Relaxed point defects in K8Sr8PbSn7HFCl38 (P1)

Each is one defect in a periodic cell, named by the atoms that it adds and removes. Nearby atoms may have rearranged, and its site needn't be the most stable one. Unless it was free, the lattice is the bulk crystal's, which may come from another functional.

One Sn vacancy (Cl76F2H2K16Pb2Sn13Sr16), relaxed in r2SCAN+rVV10:
127
Lattice="8.5104 -0.0929 12.3802 0.1435 0.1396 -24.7856 17.0887 15.6278 24.7526" pbc="T T T"
Sn 2.395 0.634 -18.694
K 4.567 3.889 -16.695
Cl 2.321 1.8 -15.823
Cl 2.115 0.515 -12.488
F 4.928 2.573 -12.518
H 5.706 2.728 -11.974
Cl 9.161 5.385 -11.297
Sr 8.707 0.425 -10.315
K 4.482 0.487 -10.345
Cl 6.763 2.757 -10.24
Sr 8.683 4.329 -8.573
Cl 10.76 6.759 -8.597
Cl 8.333 1.422 -7.494
Cl 4.8 1.464 -7.349
Cl 10.635 3.799 -6.364
Sn 10.924 8.447 -6.385
Sn 2.314 0.57 -6.28
Cl 6.81 4.363 -6.314
Cl 12.648 6.711 -5.292
Cl 9.161 6.758 -5.135
K 13.098 11.606 -4.277
Sr 8.722 3.87 -4.175
K 4.48 3.781 -4.071
Cl 6.758 1.448 -4.015
Cl 10.741 9.538 -3.577
Cl 2.207 1.678 -3.542
Cl 6.728 5.631 -2.942
Cl 10.706 5.338 -2.448
Sr 8.717 7.745 -2.297
K 13.056 7.684 -2.285
Cl 8.321 2.754 -1.345
Cl 13.412 10.657 -1.267
F 4.7 3.049 -1.129
Pb 10.673 3.453 -0.278
Cl 2.094 0.424 -0.081
Cl 15.33 7.761 -0.113
Cl 10.713 8.165 -0.144
Sn 15.167 12.334 -0.128
Sn 5.868 4.389 0.021
Cl 9.104 5.255 1.062
Cl 17.735 13.249 1.123
K 13.078 8.412 1.948
Sr 17.293 8.126 1.976
Sr 8.641 0.288 2.094
K 4.378 0.356 2.082
Cl 6.531 2.76 2.122
Cl 15.346 10.676 2.095
Cl 10.66 2.531 2.57
Cl 15.182 6.459 3.322
Cl 10.679 6.653 3.754
Sr 8.638 4.264 3.878
Sr 17.282 12.126 3.887
Cl 19.252 14.607 3.873
K 12.929 4.331 4.122
Cl 8.221 1.374 4.807
Cl 16.868 9.226 4.772
Cl 4.723 1.408 5.037
Cl 13.371 9.329 4.991
Sn 10.85 8.35 6.025
Cl 10.549 3.704 6.062
Cl 6.736 4.292 6.061
Sn 15.089 7.55 6.06
Cl 19.188 11.638 6.05
Cl 15.369 12.203 6.092
Cl 12.571 6.582 7.06
Cl 21.212 14.501 7.172
Cl 9.086 6.671 7.259
Cl 17.702 14.581 7.347
K 13.009 11.575 8.128
Sr 8.628 3.799 8.308
Cl 15.33 9.251 8.292
Sr 17.274 11.657 8.255
Cl 6.615 1.351 8.355
Cl 10.659 9.445 8.78
Cl 6.636 5.564 9.446
Cl 15.271 13.437 9.534
Cl 10.683 5.298 9.975
K 12.955 7.672 10.042
Sr 8.628 7.625 10.136
Cl 19.218 13.183 10.053
Sr 17.274 15.617 10.096
K 21.571 15.486 10.217
Cl 8.254 2.69 11.03
Cl 16.855 10.568 11.049
Cl 13.335 10.592 11.129
Pb 10.758 3.489 12.221
Cl 10.653 8.141 12.236
Sn 19.441 11.471 12.227
Cl 15.244 7.661 12.253
Sn 15.064 12.262 12.278
Cl 23.907 15.519 12.28
H 12.632 4.602 13.249
Cl 21.156 13.19 13.346
Cl 17.657 13.175 13.479
K 12.966 8.284 14.348
Sr 17.215 8.074 14.37
Cl 15.278 10.577 14.467
Cl 10.598 2.424 15.028
Cl 19.216 10.313 14.968
Cl 15.136 6.334 15.624
Cl 23.811 14.27 15.744
Cl 19.166 14.507 16.229
Sr 17.214 12.05 16.273
K 12.826 4.277 16.389
K 21.468 12.183 16.376
Cl 16.799 9.138 17.152
Cl 13.308 9.243 17.371
Cl 19.121 11.562 18.432
Sn 15.019 7.47 18.494
Cl 15.309 12.119 18.481
Sn 23.634 15.36 18.489
Cl 21.117 14.463 19.585
Cl 17.605 14.523 19.742
Sr 17.221 11.602 20.645
Cl 15.263 9.153 20.662
Cl 15.207 13.352 21.922
Cl 19.153 13.117 22.453
Sr 17.211 15.613 22.518
K 21.516 15.595 22.594
Cl 16.79 10.497 23.414
Sn 19.349 11.406 24.629
Cl 23.824 15.533 24.669
Cl 21.086 13.079 25.793
Cl 19.14 10.238 27.379
Cl 23.73 14.163 28.104
K 21.397 12.091 28.792
Sn 23.551 15.294 30.898
